Relaxed structures: amorphous SiO2/HfO2 with an oxide layer of 75% Al and 25% Yb

Each slab has the added oxide between SiO2 below and HfO2 above. Learned potentials melted, quenched and relaxed it. DFT then relaxed only its middle, for up to 12 steps.

A slab (Al6Hf24O108Si24Yb2), relaxed in r2SCAN:
164
Lattice="10.5 0 0 0 10.5 0 0 0 29" pbc="T T F"
O 3.771 7.743 5.437
O 9.585 5.311 5.54
O 9.933 0.17 5.715
O 9.465 2.635 5.663
O 1.26 6.575 5.714
O 5.697 9.625 5.718
O 1.648 9.165 5.815
O 7.476 1.032 6.078
Si 2.315 7.725 6.133
O 9.752 8.157 6.094
O 6.062 6.858 6.208
Si 5.131 8.196 6.224
Si 10.224 6.617 6.279
Si 9.016 1.282 6.431
O 4.958 1.707 6.414
Si 0.182 9.459 6.431
Si 6.038 0.501 6.54
Si 9.757 3.975 6.469
O 5.662 4.224 6.782
O 0.708 3.971 7.186
Si 4.71 3.021 7.352
O 3.136 3.356 7.38
Si 5.891 5.716 7.382
O 8.655 4.036 7.657
O 2.402 7.455 7.743
O 4.741 8.423 7.795
O 9.818 6.382 7.85
O 0.458 9.829 8.007
O 6.136 0.165 8.1
O 9.345 1.273 8.052
Si 1.774 3.389 8.251
O 4.539 5.926 8.274
O 7.151 5.95 8.371
Si 8.667 5.42 8.491
Si 3.788 7.325 8.55
O 1.317 1.88 8.682
Si 0.189 0.711 8.841
O 5.104 2.772 8.897
O 1.566 4.363 9.541
Si 5.544 10.404 9.582
O 3.902 10.188 9.839
O 9.359 5.08 9.915
O 3.627 7.548 10.127
O 0.048 0.536 10.422
Si 5.544 2.651 10.439
Si 0.42 5.124 10.431
O 5.881 9.007 10.412
O 0.883 6.708 10.532
O 5.931 1.094 10.6
Si 4.265 8.87 10.788
O 6.925 3.35 10.932
O 4.333 3.228 11.376
Si 0.411 7.555 11.823
Si 0.63 0.22 11.912
O 0.337 4.544 11.93
O 0.775 9.09 11.895
O 9.316 7.363 11.959
O 7.524 5.417 12.222
O 3.821 8.908 12.337
O 2.079 0.646 12.459
Si 7.265 3.829 12.452
O 4.084 5.678 12.633
Si 4.42 4.136 12.745
O 10.04 0.83 12.918
Si 8.219 6.688 12.939
O 1.145 6.85 13.159
O 8.333 2.884 13.279
O 5.905 3.757 13.347
O 7.207 7.89 13.351
Al 3.165 10.198 13.409
Al 0.235 5.32 13.458
O 7.759 0.186 13.836
Yb 3.2 7.108 13.814
Si 8.869 1.385 13.885
O 3.541 3.533 14.008
O 9.129 5.879 14.074
O 4.145 0.72 14.425
Si 7.43 9.18 14.41
O 0.775 4.315 14.745
O 3.205 8.981 14.804
Al 4.396 2.312 15.093
O 8.703 8.632 15.239
Al 2.413 4.207 15.322
O 6.087 9.271 15.278
O 9.432 1.813 15.356
Al 4.523 9.867 15.647
O 2.88 5.939 15.669
O 5.965 2.068 15.773
Yb 9.254 4.022 15.807
O 3.009 2.805 16.236
O 6.916 6.319 16.248
Al 8.411 7.203 16.154
O 9.641 6.04 16.606
O 4.355 0.104 17.231
O 1.374 0.267 17.151
O 0.059 3.391 17.295
O 7.894 3.24 17.409
O 8.293 0.435 17.527
Hf 10.221 1.324 17.504
O 4.643 8.091 17.495
Hf 6.61 1.655 17.562
Hf 2.942 6.897 17.588
O 1.265 8.09 17.645
Hf 2.988 1.552 17.944
O 8.278 7.868 17.871
Hf 6.193 6.799 17.994
O 4.807 2.511 18.068
O 4.42 5.617 18.154
O 1.599 5.592 18.328
Hf 10.336 6.76 18.305
O 1.244 1.916 18.786
O 6.374 0.061 19.04
Hf 4.685 9.431 19.125
Hf 8.204 9.529 19.096
O 10.037 10.488 19.126
Hf 0.948 3.837 19.19
O 6.668 5.3 19.203
Hf 1.301 9.52 19.151
Hf 4.9 4.031 19.28
Hf 8.224 3.993 19.262
O 3.043 0.12 19.446
O 9.802 5.246 19.428
O 2.991 3.293 19.598
O 2.994 8.027 19.573
O 6.346 8.105 19.631
O 9.718 2.71 19.739
O 6.587 2.777 19.706
O 10.053 8.13 19.737
O 1.192 4.026 21.325
O 4.697 4.025 21.319
O 8.196 4.026 21.322
O 1.196 9.277 21.335
O 4.698 9.277 21.335
O 8.2 9.28 21.337
O 1.196 1.499 21.523
O 4.696 1.498 21.522
O 8.196 1.498 21.529
O 1.198 6.751 21.523
O 4.697 6.751 21.518
O 8.197 6.753 21.524
Hf 2.946 2.615 21.805
Hf 6.446 2.614 21.807
Hf 9.945 2.616 21.811
Hf 2.948 7.868 21.816
Hf 6.447 7.869 21.815
Hf 9.948 7.869 21.817
Hf 1.196 0.033 22.918
Hf 4.696 0.032 22.919
Hf 8.196 0.03 22.922
Hf 1.196 5.279 22.909
Hf 4.696 5.278 22.904
Hf 8.195 5.278 22.907
O 2.946 1.182 23.34
O 6.443 1.179 23.343
O 9.947 1.181 23.344
O 2.947 3.986 23.274
O 6.445 3.984 23.276
O 9.943 3.986 23.282
O 2.948 6.427 23.337
O 6.444 6.425 23.336
O 9.946 6.426 23.337
O 2.946 9.239 23.289
O 6.448 9.236 23.291
O 9.949 9.238 23.292

A slab (Al6Hf24O108Si24Yb2), relaxed in r2SCAN:
164
Lattice="10.5 0 0 0 10.5 0 0 0 29" pbc="T T F"
O 0.125 0.099 5.357
O 0.422 7.996 5.415
O 2.744 9.601 5.564
O 8.546 9.056 5.661
O 8.246 1.367 5.782
Si 1.164 9.407 5.823
O 8.871 6.288 5.924
O 7.656 3.997 5.966
Si 9.131 0.048 6.064
Si 9.46 7.758 6.145
O 4.395 0.877 6.514
O 6.388 6.367 6.501
O 4.925 8.612 6.579
Si 7.702 5.45 6.7
Si 3.871 9.848 6.749
Si 7.792 2.586 6.771
O 3.899 6.18 7.221
O 3.931 3.467 7.325
Si 5.206 7.167 7.262
O 6.352 2.299 7.425
O 1.158 9.436 7.434
Si 4.771 2.083 7.557
O 9.299 10.493 7.693
O 9.624 7.905 7.78
O 8.867 2.793 7.982
Si 3.706 4.853 8.157
Si 10.282 9.322 8.241
O 7.91 5.144 8.306
O 3.472 9.816 8.337
O 5.641 7.363 8.827
O 2.251 5.004 8.856
O 4.45 1.598 9.07
Si 8.786 3.986 9.093
O 5.034 4.782 9.113
O 10.246 4.55 9.623
Si 3.758 0.248 9.658
O 10.107 9.596 9.843
Si 5.481 6.133 9.875
Si 1.294 4.708 10.146
O 2.43 0.769 10.42
O 7.907 3.531 10.352
O 7.979 0.961 10.515
O 4.144 6.418 10.723
O 4.593 9.826 10.742
Si 9.415 0.251 10.8
O 6.804 5.959 10.75
O 10.458 1.475 10.882
O 1.749 3.341 10.908
Si 7.255 2.297 11.152
O 1.61 5.994 11.169
Si 1.496 1.767 11.31
O 5.677 2.038 11.257
Si 3.003 6.582 11.813
Si 7.13 6.732 12.13
O 8.552 7.516 12.056
Si 4.726 8.924 12.088
O 5.915 7.829 12.192
O 3.266 8.152 12.311
O 9.116 10.095 12.251
O 7.465 2.671 12.784
O 1.691 1.451 12.871
O 3.359 5.67 13.124
Si 9.009 8.714 13.062
Yb 5.432 1.613 13.251
O 7.194 5.658 13.317
O 5.23 9.942 13.294
O 10.454 8.567 13.739
Al 7.175 4.043 13.891
O 7.808 8.707 14.225
O 5.463 3.632 14.38
Yb 1.062 0.664 14.706
Si 3.186 6.052 14.674
O 3.829 1.704 14.888
Al 6.167 9.747 14.887
O 1.854 6.812 14.985
O 6.631 0.962 15.078
O 9.597 0.924 15.194
Al 0.527 7.874 15.22
O 8.202 3.63 15.258
Si 4.322 3.188 15.427
O 3.069 4.395 15.367
O 4.423 6.749 15.404
O 0.451 4.746 15.781
Al 7.93 7.698 15.808
O 4.425 9.695 15.79
O 9.594 7.098 15.916
O 1.148 9.347 16.027
O 1.452 2.305 16.125
Hf 8.247 1.742 16.166
O 7.306 6.083 16.213
Si 1.675 3.902 16.28
O 6.773 8.925 16.328
Hf 9.118 4.98 16.544
Al 4.277 8.085 16.524
Al 4.231 0.872 16.594
O 4.555 2.802 16.945
O 9.609 2.978 17.492
O 2.913 7.914 17.665
O 7.983 0.485 17.808
O 2.785 0.659 17.794
O 5.322 0.401 17.919
O 2.11 3.984 17.863
O 7.481 4.186 17.874
O 5.322 7.68 17.937
Hf 1.51 9.354 18.031
O 7.849 7.636 18.145
Hf 6.602 5.947 18.162
Hf 1.052 2.145 18.345
Hf 6.6 9.398 18.364
O 0.186 0.359 18.456
O 9.708 5.544 18.514
O 0.187 8.21 18.843
O 4.872 5.508 19.044
Hf 8.781 3.863 19.424
Hf 4.071 0.628 19.548
Hf 8.987 0.734 19.54
Hf 3.626 3.992 19.474
Hf 9.186 7.289 19.515
Hf 3.809 7.508 19.489
O 4.812 2.444 19.715
O 10.23 2.461 19.827
O 5.141 9.286 19.837
O 2.343 2.246 19.911
O 2.55 9.294 19.884
O 8.009 9.394 19.947
O 7.701 2.234 19.984
O 7.648 5.751 19.986
O 2.604 5.874 20.017
O 3.647 0.549 21.595
O 8.899 0.551 21.607
O 3.647 4.056 21.6
O 8.898 4.053 21.608
O 3.646 7.549 21.597
O 8.899 7.547 21.607
O 1.12 0.549 21.793
O 6.372 0.55 21.797
O 1.117 4.053 21.788
O 6.373 4.051 21.797
O 1.117 7.547 21.794
O 6.371 7.551 21.8
Hf 2.236 2.302 22.075
Hf 7.489 2.3 22.088
Hf 2.237 5.801 22.08
Hf 7.489 5.802 22.091
Hf 2.235 9.298 22.077
Hf 7.487 9.301 22.089
Hf 4.897 0.549 23.182
Hf 10.154 0.549 23.188
Hf 10.155 4.05 23.189
Hf 4.901 4.051 23.185
Hf 4.897 7.55 23.186
Hf 10.152 7.548 23.192
O 3.604 2.301 23.549
O 0.802 2.303 23.605
O 6.046 2.3 23.609
O 8.859 2.3 23.562
O 0.801 5.795 23.611
O 3.603 5.809 23.558
O 6.045 5.799 23.613
O 8.856 5.806 23.568
O 0.802 9.297 23.61
O 3.604 9.302 23.55
O 6.046 9.301 23.613
O 8.86 9.302 23.561

A slab (Al6Hf24O108Si24Yb2), relaxed in r2SCAN:
164
Lattice="10.5 0 0 0 10.5 0 0 0 29" pbc="T T F"
O 7.008 1.477 5.39
O 7.602 4.289 5.423
O 7.91 9.407 5.475
O 3.692 1.853 5.59
O 8.846 6.849 5.648
O 3.615 4.779 5.69
O 2.352 7.379 5.766
O 5.194 10.15 5.794
O 0.074 8.82 5.998
Si 6.789 10.482 6.034
O 2.514 9.981 6.092
Si 7.038 2.917 6.16
Si 9.007 8.393 6.201
Si 3.836 0.393 6.344
Si 3.943 3.288 6.345
Si 7.943 5.652 6.295
Si 2.973 6.073 6.513
Si 1.629 8.667 6.486
O 6.534 6.389 6.607
O 5.534 3.272 6.7
O 8.116 2.613 7.326
O 1.665 5.462 7.264
O 4.109 6.675 7.519
O 2.869 3.189 7.574
O 8.678 5.124 7.659
O 6.96 10.434 7.655
O 8.649 8.45 7.799
O 3.984 0.674 7.949
O 0.127 3.354 7.878
Si 5.672 6.67 7.939
Si 1.584 4.051 8.042
O 1.655 8.47 8.112
Si 9.042 3.619 8.174
O 6.181 8.06 8.634
Si 7.398 9.168 8.575
O 5.913 5.393 8.907
Si 3.786 0.62 9.529
O 8.745 3.464 9.729
O 1.828 4.185 9.673
Si 1.851 8.797 9.713
O 3.187 9.682 9.84
O 2.769 1.762 10.037
O 7.807 9.368 10.096
O 5.197 0.81 10.301
O 4.399 3.805 10.368
Si 5.287 5.166 10.374
Si 2.864 3.296 10.544
O 2.092 7.478 10.589
O 0.7 9.634 10.579
O 4.391 6.441 10.693
O 8.916 1.045 10.852
Si 8.503 2.627 11.066
O 6.916 2.512 11.378
O 6.484 5.044 11.434
Si 8.164 10.236 11.366
Si 3.321 7.227 11.646
Si 5.867 1.342 11.662
O 6.792 0.058 12.217
O 2.613 3.238 12.16
O 9.382 3.195 12.247
Si 0.519 9.93 12.18
O 7.898 7.06 12.252
O 4.048 8.522 12.281
O 9.26 9.39 12.344
O 0.568 0.949 12.664
O 4.801 1.804 12.772
Si 6.957 5.804 12.764
O 2.844 6.272 12.852
O 1.34 9.026 13.193
Al 10.448 2.427 13.346
Si 3.751 2.929 13.303
Si 8.619 8.035 13.334
O 5.714 6.477 13.564
O 7.735 4.772 13.721
Yb 5.417 8.711 13.838
O 4.378 4.24 13.929
Al 4.038 5.945 14.081
O 9.794 7.304 14.085
O 0.442 3.861 14.34
O 7.517 8.651 14.307
O 2.932 2.279 14.583
O 9.54 1.925 14.821
O 4.114 10.035 14.843
Hf 2.388 8.687 14.854
O 3.967 7.442 15.045
Hf 8.831 4.091 15.135
Al 1.849 3.595 15.356
Al 3.503 0.914 15.744
O 9.746 9.588 15.797
O 1.258 7.435 15.93
O 1.939 10.444 15.908
O 2.435 5.049 16.04
Hf 0.053 0.771 16.101
Hf 9.658 7.678 16.08
O 7.496 3.18 16.238
O 8.577 5.791 16.172
O 1.38 2.41 16.554
O 4.676 1.595 16.88
Yb 6.839 6.196 17.444
Hf 1.498 5.979 17.547
O 8.11 8.12 17.493
Hf 6.378 2.407 17.618
O 7.186 0.517 17.928
O 10.478 4.399 17.948
O 10.442 7.275 17.931
O 10.101 1.132 17.986
O 5.585 4.37 17.95
O 5.633 8.048 18.011
Al 6.924 9.281 18.154
Hf 1.159 2.643 18.518
O 2.772 7.148 18.502
O 2.456 4.302 18.739
O 2.497 1.382 19.101
O 7.875 2.726 19.15
O 7.918 5.97 19.156
Hf 4.267 4.313 19.428
Hf 4.238 7.881 19.436
Hf 8.794 0.718 19.474
Hf 9.138 4.408 19.492
Hf 9.25 7.824 19.455
O 7.748 9.387 19.706
Al 3.955 0.932 19.829
O 4.971 2.439 19.864
O 4.693 9.826 19.867
O 10.328 2.653 20.045
O 4.995 6.112 19.991
O 10.202 9.608 19.959
O 10.291 6.078 20.1
O 3.835 0.869 21.616
O 9.084 0.852 21.616
O 3.835 4.363 21.61
O 9.085 4.353 21.61
O 3.834 7.872 21.613
O 9.085 7.856 21.614
O 1.114 0.863 21.812
O 6.364 0.861 21.809
O 1.114 4.36 21.812
O 6.364 4.36 21.806
O 1.112 7.865 21.813
O 6.364 7.863 21.808
Hf 0 2.61 22.097
Hf 5.249 2.611 22.095
Hf 0.002 6.109 22.097
Hf 5.252 6.112 22.091
Hf 5.247 9.613 22.098
Hf 10.498 9.612 22.1
Hf 2.584 0.865 23.203
Hf 7.833 0.855 23.2
Hf 2.589 4.363 23.198
Hf 7.837 4.355 23.196
Hf 2.587 7.866 23.2
Hf 7.835 7.856 23.199
O 1.439 2.615 23.628
O 3.882 2.618 23.572
O 6.688 2.609 23.623
O 9.129 2.604 23.568
O 1.444 6.115 23.623
O 3.885 6.115 23.564
O 6.691 6.109 23.62
O 9.134 6.1 23.569
O 1.437 9.617 23.629
O 3.88 9.617 23.573
O 6.687 9.608 23.626
O 9.129 9.601 23.574

A slab (Al6Hf24O108Si24Yb2), relaxed in r2SCAN:
164
Lattice="10.5 0 0 0 10.5 0 0 0 29" pbc="T T F"
O 0.666 5.363 5.479
O 9.705 2.914 5.561
O 2.442 7.147 5.849
O 4.953 0.424 5.92
O 10.183 0.298 5.988
O 7.594 1.298 6
O 0.193 8.203 6.086
O 2.316 9.972 6.086
Si 9.18 1.547 6.338
Si 10.303 4.247 6.295
O 4.221 5.457 6.328
Si 0.956 6.766 6.303
O 5.508 2.968 6.455
O 4.506 8.368 6.548
Si 6.073 1.426 6.602
O 6.653 5.391 6.593
Si 0.749 9.684 6.551
Si 3.874 9.891 6.623
O 9.153 5.271 6.754
Si 3.725 6.947 6.785
Si 5.353 4.503 6.972
O 0.578 3.699 7.616
Si 7.882 5.614 7.598
O 9.308 1.839 7.936
O 0.909 6.389 7.902
O 6.154 0.969 8.168
O 7.91 7.113 8.249
O 0.769 9.697 8.185
O 3.804 10.355 8.187
O 3.369 6.848 8.381
O 5.13 4.514 8.593
Si 10.492 2.656 8.712
O 7.689 4.542 8.819
Si 4.909 0.551 9.137
O 1.204 1.643 9.09
Si 2.011 6.292 9.088
Si 0.965 0.086 9.521
Si 6.315 4.733 9.713
Si 7.833 7.062 9.883
O 10.059 3.523 10.002
O 9.974 0.224 10.12
O 5.411 9.842 10.115
O 4.375 1.67 10.174
O 6.418 6.288 10.207
O 1.472 5.668 10.397
O 7.656 8.574 10.352
O 9.146 6.381 10.478
O 1.942 9.82 10.574
O 6.323 3.749 10.916
Al 10.113 5.022 10.941
Si 6.641 9.572 11.092
O 7.599 0.417 11.201
Si 9.187 0.003 11.462
Si 4.272 1.654 11.845
O 9.567 9.136 12.126
Si 2.605 9.568 12.087
O 3.055 2.692 12.22
Yb 7.488 2.745 12.213
O 3.775 0.155 12.253
O 3.102 8.055 12.379
O 9.421 1.273 12.504
O 9.243 4.368 12.477
O 5.631 1.904 12.647
O 6.352 9.086 12.587
O 0.166 6.383 12.891
O 5.634 6.704 13.196
Al 9.834 7.867 13.24
O 1.458 10.002 13.161
Al 3.875 6.791 13.346
Si 2.615 3.665 13.429
O 1.037 3.973 13.45
O 3.482 5.046 13.433
Si 6.622 7.871 13.643
Si 10.252 4.982 13.658
O 8.217 7.572 13.882
Si 9.046 1.048 14.072
O 8.094 2.325 14.4
O 8.187 10.321 14.584
O 10.444 8.7 14.734
Si 0.969 10.005 14.709
O 0.003 0.958 14.845
O 3.04 3.074 14.895
O 5.955 3.773 15.134
O 3.795 6.857 15.123
O 9.821 5.25 15.181
O 6.327 8.315 15.206
Al 6.676 2.25 15.578
Hf 4.351 4.671 15.588
O 2.154 10.22 15.73
Hf 8.516 8.767 15.875
O 5.443 1.056 16.044
Al 4.997 7.614 16.144
Yb 3.28 1.421 16.341
Hf 9.702 1.457 16.941
O 5.33 5.992 16.883
O 9.974 9.953 16.933
O 7.722 1.904 17.024
O 8.517 7.129 16.953
O 10.183 3.359 17.053
O 4.08 3.51 17.232
Hf 9.569 5.358 17.244
O 4.665 8.851 17.333
O 7.518 9.439 17.506
O 1.254 1.376 17.84
O 7.763 4.566 17.751
Hf 5.899 0.136 17.902
O 1.044 8.039 17.887
O 0.91 5.134 18.18
Al 6.308 5.453 18.247
O 4.007 0.993 18.293
Hf 0.817 9.845 18.535
O 9.494 1.606 18.925
Hf 0.747 3.157 18.93
Hf 7.892 2.877 19.028
Hf 8.075 8.029 19.006
Hf 4.395 2.777 19.088
O 9.494 6.618 19.136
O 6.317 6.978 19.075
O 6.262 1.681 19.16
Hf 4.285 8.084 19.173
O 3.071 6.572 19.282
Hf 1.095 6.765 19.331
O 5.963 4.181 19.466
O 2.604 3.598 19.597
O 9.55 4.025 19.64
O 9.664 9.341 19.578
O 2.625 9.357 19.56
O 5.956 9.441 19.597
O 0.86 2.843 21.205
O 4.363 2.84 21.2
O 7.861 2.844 21.199
O 0.868 8.093 21.186
O 4.363 8.091 21.197
O 7.862 8.094 21.19
O 0.866 0.123 21.383
O 4.367 0.119 21.396
O 7.864 0.121 21.391
O 0.868 5.368 21.389
O 4.365 5.368 21.39
O 7.866 5.371 21.388
Hf 2.616 4.252 21.683
Hf 6.116 4.254 21.679
Hf 9.614 4.256 21.684
Hf 2.615 9.505 21.675
Hf 6.116 9.506 21.681
Hf 9.615 9.508 21.669
Hf 0.864 1.588 22.785
Hf 4.366 1.591 22.785
Hf 7.865 1.592 22.783
Hf 0.868 6.845 22.773
Hf 4.367 6.839 22.78
Hf 7.867 6.844 22.776
O 9.617 8.139 23.14
O 2.612 0.442 23.204
O 6.118 0.443 23.211
O 9.617 0.444 23.201
O 2.615 2.884 23.159
O 6.113 2.885 23.154
O 9.609 2.888 23.161
O 2.618 5.694 23.205
O 6.117 5.692 23.203
O 9.617 5.699 23.203
O 2.61 8.137 23.15
O 6.119 8.134 23.153

A slab (Al6Hf24O108Si24Yb2), relaxed in r2SCAN:
164
Lattice="10.5 0 0 0 10.5 0 0 0 29" pbc="T T F"
O 9.567 7.525 5.333
O 6.724 8.22 5.312
O 1.742 6.793 5.789
O 4.538 7.1 5.833
Si 8.147 7.855 6.101
Si 0.199 6.823 6.311
Si 5.357 8.448 6.25
O 7.968 3.675 6.482
O 10.166 5.298 6.561
Si 3.17 6.574 6.561
O 4.016 9.436 6.592
O 6.979 1.038 6.774
O 5.403 3.307 6.762
O 3.407 5.007 6.813
O 7.877 6.436 6.946
O 8.493 9.266 6.883
Si 6.842 2.643 7.11
Si 8.683 5.002 7.167
O 6.141 8.973 7.607
Si 7.304 10.127 7.595
Si 4.506 4.257 7.729
O 0.11 7.643 7.713
O 3.148 7.397 7.966
Si 3.329 9.028 8.041
O 1.824 9.548 8.29
O 5.345 5.358 8.642
O 6.963 2.756 8.72
O 3.683 3.305 8.74
O 8.854 4.557 8.741
Si 0.592 8.653 8.877
O 7.638 0.006 9.121
O 9.391 1.949 9.367
Si 8.36 3.184 9.448
O 4.172 9.455 9.357
O 10.077 9.801 9.361
Si 9.024 0.422 9.859
O 0.853 7.687 10.125
Si 5.243 5.69 10.26
Si 3.685 3.193 10.403
O 4.736 7.178 10.486
Si 4.491 8.736 10.744
O 4.142 4.693 10.882
O 2.19 2.905 11.039
O 8.133 3.398 11.019
O 6.636 5.513 11.133
O 4.685 2.168 11.178
O 8.768 0.53 11.441
O 5.793 9.326 11.49
Si 0.604 7.913 11.684
O 3.215 9.053 11.665
Si 7.548 4.494 12.007
O 9.59 7.449 12.169
O 0.859 9.401 12.231
O 1.649 6.869 12.399
Si 1.994 2.586 12.633
Si 2.392 9.873 12.826
O 1.957 0.977 12.906
Al 4.876 1.858 12.899
O 8.806 5.12 12.85
O 6.575 0.735 13.011
Si 8.29 0.749 12.975
Si 5.637 9.804 13.034
O 6.64 3.683 13.108
O 4.234 0.172 13.249
O 3.394 3.204 13.347
O 0.808 3.333 13.395
Si 9.386 6.51 13.471
O 8.822 2.08 13.708
O 8.639 9.934 13.79
Si 1.832 7.226 13.971
O 5.74 8.579 14.03
O 2.353 8.782 14.15
O 0.214 6.978 14.439
Al 10.041 3.002 14.538
Al 3.494 4.574 14.572
O 5.267 2.315 14.7
Si 6.211 3.678 14.675
O 2.819 6.17 14.657
O 8.316 6.767 14.711
O 5.25 5.014 14.777
Yb 9.024 8.809 15.369
O 9.832 4.477 15.639
Yb 5.837 7.18 15.592
O 2.939 0.812 15.853
O 7.197 3.52 15.918
O 0.211 2.11 15.975
Al 4.047 2.092 16.011
O 3.239 3.695 16.057
O 0.178 9.772 16.226
Al 1.28 0.678 16.296
Al 8.779 5.828 16.331
O 7.129 8.759 16.291
O 7.086 5.956 16.878
O 9.399 7.263 17.347
Hf 0.146 3.645 17.436
O 4.919 2.522 17.567
O 4.969 7.849 17.634
Hf 6.761 4.102 17.812
O 1.831 2.535 17.886
O 8.86 4.68 17.949
O 1.571 5.07 17.887
O 4.993 5.085 17.985
O 1.75 7.924 17.96
O 5.076 10.376 17.989
O 1.683 10.451 17.998
Hf 6.737 9.188 18.125
O 8.634 10.083 18.084
Hf 3.313 3.917 18.201
Hf 0.024 9.056 18.194
Hf 3.397 9.086 18.327
O 10.122 2.321 18.934
O 7.075 2.367 18.992
Hf 5.187 1.358 19.346
Hf 8.781 6.325 19.323
O 7.012 7.645 19.349
Hf 8.637 1.094 19.441
Hf 1.588 6.466 19.415
Hf 5.204 6.541 19.371
Hf 1.678 1.327 19.464
O 3.493 2.483 19.703
O 3.527 7.725 19.739
O 10.327 7.682 19.676
O 6.916 5.159 19.774
O 3.322 5.218 19.85
O 10.44 5.201 19.918
O 10.469 10.443 19.883
O 3.363 10.459 19.874
O 6.828 10.488 19.893
O 1.654 1.102 21.514
O 5.166 1.103 21.511
O 8.659 1.109 21.511
O 1.662 6.351 21.506
O 5.157 6.354 21.509
O 8.658 6.356 21.506
O 1.66 3.822 21.702
O 5.159 3.824 21.699
O 8.659 3.829 21.706
O 1.657 9.074 21.704
O 5.158 9.076 21.708
O 8.658 9.079 21.703
Hf 3.409 4.94 21.989
Hf 6.908 4.942 21.989
Hf 10.41 4.941 21.989
Hf 3.408 10.188 21.994
Hf 6.908 10.194 21.996
Hf 10.408 10.194 21.995
Hf 1.658 2.355 23.097
Hf 5.16 2.357 23.093
Hf 8.658 2.356 23.098
Hf 1.657 7.602 23.092
Hf 5.157 7.603 23.095
Hf 8.657 7.606 23.091
O 3.41 1.059 23.464
O 6.912 1.062 23.471
O 10.406 1.06 23.472
O 3.409 3.501 23.519
O 6.906 3.505 23.518
O 10.409 3.503 23.521
O 3.408 6.307 23.464
O 6.907 6.31 23.463
O 10.41 6.31 23.46
O 3.405 8.75 23.523
O 6.908 8.752 23.521
O 10.406 8.751 23.519

A slab (Al6Hf24O108Si24Yb2), relaxed in r2SCAN:
164
Lattice="10.5 0 0 0 10.5 0 0 0 29" pbc="T T F"
O 8.241 4.316 5.482
O 5.349 4.508 5.614
O 0.232 5.026 5.601
O 10.277 2.437 6.003
O 2.716 5.594 6.015
O 0.695 7.567 6.071
Si 9.689 3.949 6.187
O 0.072 10.287 6.25
Si 6.854 4.629 6.296
O 8.18 1.117 6.444
Si 1.188 6.043 6.419
O 2.595 9.152 6.43
Si 3.985 4.705 6.54
O 5.634 1.477 6.663
Si 0.996 9.025 6.738
Si 9.772 1.103 6.801
O 3.477 3.138 6.778
O 6.851 6.189 6.806
O 5.046 8.304 7.243
Si 7.044 1.832 7.358
O 6.988 3.467 7.448
Si 4.295 1.884 7.476
Si 3.743 9.258 7.579
Si 5.669 6.847 7.746
O 3.729 0.395 7.793
O 9.613 4.097 7.814
O 4.532 5.652 7.79
O 0.929 5.877 8.03
O 0.747 9.041 8.349
O 9.845 1.242 8.453
O 7.288 1.22 8.854
O 4.702 2.615 8.86
Si 10.188 5.199 8.853
O 3.22 8.6 8.973
O 8.946 6.193 9.137
O 6.398 7.083 9.171
Si 8.691 1.403 9.626
Si 1.28 9.087 9.908
Si 7.686 6.698 10.038
O 1.74 0.128 10.141
O 0.175 4.574 10.257
O 8.738 2.821 10.428
Si 4.529 2.595 10.48
Si 3.661 8.038 10.529
O 8.682 0.232 10.732
O 2.94 2.398 10.758
O 4.405 6.628 10.758
O 8.044 8.059 10.819
O 10.453 8.866 10.826
O 2.075 7.967 10.874
O 4.947 4.067 10.956
O 7.022 5.657 11.077
Si 1.846 1.323 11.225
Si 10.032 3.428 11.216
O 4.38 9.24 11.244
Si 8.994 9.263 11.244
O 5.325 1.451 11.271
O 0.466 2.144 11.352
Si 5.415 5.513 11.453
Al 5.221 10.45 12.095
O 6.713 9.695 12.527
O 2.086 0.692 12.664
O 9.751 4.055 12.687
O 9.103 9.23 12.937
O 5.33 5.64 13.031
Si 7.608 9.069 13.634
O 4.635 0.08 13.806
O 10.203 6.438 13.896
Si 9.682 4.95 14.033
Al 2.876 0.24 14.077
Yb 0.411 8.367 14.062
O 7.415 7.633 14.265
O 2.414 9.069 14.331
Al 4.556 5.086 14.429
O 4.144 3.418 14.554
O 8.066 4.901 14.559
O 3.188 6.117 14.74
O 7.334 10.044 15.036
O 8.684 1.659 15.287
Al 5.512 10.267 15.316
O 2.737 1.343 15.441
O 10.223 4.189 15.414
O 9.887 9.616 15.447
Si 3.925 2.384 15.721
Hf 3.073 7.712 15.699
Si 8.727 0.15 15.819
O 5.679 5.315 15.831
Hf 7.382 6.501 15.868
O 5.277 1.395 15.979
Hf 8.292 3.444 16.001
O 4.897 8.733 15.955
O 1.115 7.798 16.133
O 8.577 7.703 17.138
O 8.355 5.199 17.158
O 3.986 3.103 17.26
O 8.811 0.144 17.442
O 6.671 3.188 17.465
Yb 0.084 4.899 17.617
O 3.603 6.931 17.58
Hf 10.455 8.639 17.61
O 9.491 2.917 17.657
O 6.266 6.79 17.682
O 6.309 10.221 17.716
O 0.769 0.063 17.801
Hf 5.338 4.91 17.896
O 3.867 10.328 17.903
Hf 5.288 1.453 18.094
Hf 5.15 8.54 18.117
Al 10.439 1.521 18.312
O 0.383 6.783 18.375
O 1.787 4.75 18.82
O 1.52 2.039 18.998
Hf 7.983 6.789 19.006
O 1.587 8.697 19.046
Hf 2.375 0.064 19.119
Hf 7.977 3.336 19.182
Hf 2.327 6.808 19.166
Hf 7.799 10.213 19.183
O 6.76 4.987 19.318
O 6.777 1.565 19.431
Al 2.77 3.339 19.367
O 6.749 8.449 19.427
O 4.111 4.765 19.499
O 9.259 8.639 19.491
O 3.932 1.754 19.598
O 9.288 4.956 19.573
O 9.297 1.429 19.652
O 3.991 8.335 19.683
O 2.832 3.275 21.227
O 8.081 3.269 21.228
O 2.83 6.771 21.227
O 8.08 6.773 21.227
O 2.829 10.269 21.226
O 8.08 10.272 21.228
O 0.111 3.27 21.423
O 5.359 3.27 21.425
O 0.109 6.766 21.424
O 5.359 6.772 21.422
O 0.107 10.269 21.424
O 5.36 10.271 21.424
Hf 4.248 1.52 21.708
Hf 9.496 1.52 21.71
Hf 4.245 5.021 21.71
Hf 9.496 5.018 21.71
Hf 4.245 8.522 21.709
Hf 9.495 8.518 21.709
Hf 1.583 3.27 22.814
Hf 6.833 3.27 22.814
Hf 1.583 6.767 22.814
Hf 6.831 6.771 22.812
Hf 1.582 10.268 22.811
Hf 6.834 10.27 22.815
O 0.438 1.52 23.236
O 2.88 1.522 23.179
O 5.688 1.52 23.239
O 8.13 1.523 23.185
O 0.436 5.018 23.24
O 2.879 5.023 23.186
O 5.686 5.022 23.237
O 8.127 5.021 23.182
O 0.439 8.518 23.234
O 2.88 8.52 23.184
O 5.688 8.523 23.236
O 8.131 8.521 23.186
